Relaxed surfaces of DyTaO4 (P2/c)

Miller indices refer to the conventional cell with roughly a = 5.1 Å, b = 5.5 Å, c = 5.3 Å, beta = 96.5°. A slab's termination, or an adsorbate's site, needn't be the most stable one. Unless it was free, the lattice is the bulk crystal's, which may come from another functional.

A (010) slab with H2O added as an adsorbate (4 Dy, 2 H, 17 O and 4 Ta atoms), relaxed in r2SCAN with the first 8 atoms held:
27
Lattice="5.1104 0 0 -0.6 5.2689 0 0 0 25.3239" pbc="T T F"
O 1.429 0.228 6.412
O 3.38 2.409 6.413
Dy -0.451 3.953 7.351
Ta 2.404 1.318 7.52
O 3.771 0.068 8.256
O 1.036 2.568 8.255
O 3.428 2.681 9.078
O 0.779 5.225 9.078
Ta 2.106 3.951 9.769
Dy -0.15 1.327 10.11
O 3.237 4.827 10.938
O 0.967 3.122 11.006
O 3.556 2.22 11.722
O 1.107 0.517 11.922
Dy 4.601 3.962 12.707
Ta 2.37 1.465 12.936
O 3.423 0.16 13.727
O 0.925 2.381 13.966
O 3.354 2.837 14.245
O 0.311 4.806 14.861
H -0.382 4.246 15.253
Dy 4.442 1.227 15.543
Ta 1.953 3.376 15.616
O 2.493 1.854 16.432
O 3.083 4.589 16.406
O 0.24 2.953 16.718
H 4.67 3.596 16.985

A (010) slab with H2O added as an adsorbate (4 Dy, 2 H, 17 O and 4 Ta atoms), relaxed in r2SCAN with the first 8 atoms held:
27
Lattice="5.1104 0 0 -0.6 5.2689 0 0 0 25.3239" pbc="T T F"
O 1.429 0.228 6.412
O 3.38 2.409 6.413
Dy -0.451 3.953 7.351
Ta 2.404 1.318 7.52
O 3.771 0.068 8.256
O 1.036 2.568 8.255
O 3.428 2.681 9.078
O 0.779 5.225 9.078
Ta 2.106 3.955 9.76
Dy -0.148 1.319 10.12
O 0.936 3.124 10.939
O 3.284 4.777 10.938
O 1.244 0.492 11.865
O 3.592 2.135 11.914
Dy -0.443 3.954 12.702
Ta 2.402 1.299 13.073
O 3.722 0.013 13.76
O 1.08 2.574 13.755
O 0.716 5.181 14.489
O 3.452 2.667 14.636
Ta 2.076 3.939 15.265
Dy -0.12 1.259 15.541
O 1.011 2.976 16.415
O 2.932 5.088 16.434
O 0.952 0.335 17.488
H 1.924 0.394 17.472
H 0.185 4.65 17.542

A (010) slab with NH3 added as an adsorbate (4 Dy, 3 H, 1 N, 16 O and 4 Ta atoms), relaxed in r2SCAN with the first 8 atoms held:
28
Lattice="5.1104 0 0 -0.6 5.2689 0 0 0 25.3239" pbc="T T F"
O 1.429 0.228 6.412
O 3.38 2.409 6.413
Dy -0.451 3.953 7.351
Ta 2.404 1.318 7.52
O 3.771 0.068 8.256
O 1.036 2.568 8.255
O 3.428 2.681 9.078
O 0.779 5.225 9.078
Ta 2.103 3.951 9.759
Dy 4.957 1.318 10.12
O 0.925 3.128 10.937
O 3.273 4.78 10.938
O 1.22 0.5 11.911
O 3.569 2.143 11.871
Dy 4.655 3.95 12.702
Ta 2.407 1.333 13.075
O 3.734 0.059 13.755
O 1.093 2.624 13.758
O 3.496 2.72 14.498
O 0.766 5.243 14.632
Ta 2.141 3.967 15.267
Dy 4.932 1.377 15.53
O 1.278 2.824 16.433
O 3.203 4.92 16.42
H 2.879 2.266 17.579
N 3.894 2.192 17.662
H 4.244 3.114 17.894
H 4.103 1.556 18.422

A (010) slab with NH3 added as an adsorbate (4 Dy, 3 H, 1 N, 16 O and 4 Ta atoms), relaxed in r2SCAN with the first 8 atoms held:
28
Lattice="5.1104 0 0 -0.6 5.2689 0 0 0 25.3239" pbc="T T F"
O 1.429 0.228 6.412
O 3.38 2.409 6.413
Dy -0.451 3.953 7.351
Ta 2.404 1.318 7.52
O 3.771 0.068 8.256
O 1.036 2.568 8.255
O 3.428 2.681 9.078
O 0.779 5.225 9.078
Ta 2.103 3.951 9.759
Dy 4.956 1.318 10.119
O 0.925 3.128 10.936
O 3.272 4.781 10.938
O 1.218 0.5 11.911
O 3.568 2.144 11.87
Dy 4.653 3.951 12.702
Ta 2.406 1.333 13.073
O 3.733 0.062 13.755
O 1.092 2.625 13.755
O 3.496 2.724 14.498
O 0.765 5.242 14.632
Ta 2.139 3.967 15.267
Dy 4.931 1.377 15.526
O 1.275 2.824 16.43
O 3.203 4.921 16.42
H 2.881 2.223 17.6
N 3.898 2.215 17.651
H 4.19 3.171 17.821
H 4.174 1.638 18.435

A (010) slab (4 Dy, 16 O and 4 Ta atoms), relaxed in r2SCAN with the first 8 atoms held:
24
Lattice="5.1104 0 0 -0.6 5.2689 0 0 0 25.3239" pbc="T T F"
O 1.429 0.228 6.412
O 3.38 2.409 6.413
Dy -0.451 3.953 7.351
Ta 2.404 1.318 7.52
O 3.771 0.068 8.256
O 1.036 2.568 8.255
O 3.428 2.681 9.078
O 0.779 5.225 9.078
Ta 2.104 3.953 9.76
Dy 4.959 1.319 10.118
O 0.93 3.125 10.937
O 3.277 4.782 10.937
O 1.23 0.491 11.889
O 3.577 2.148 11.889
Dy 4.659 3.953 12.708
Ta 2.404 1.319 13.066
O 3.727 0.047 13.749
O 1.079 2.59 13.749
O 3.47 2.702 14.57
O 0.735 5.204 14.572
Ta 2.103 3.953 15.306
Dy 4.959 1.319 15.474
O 1.128 2.862 16.414
O 3.079 5.043 16.414
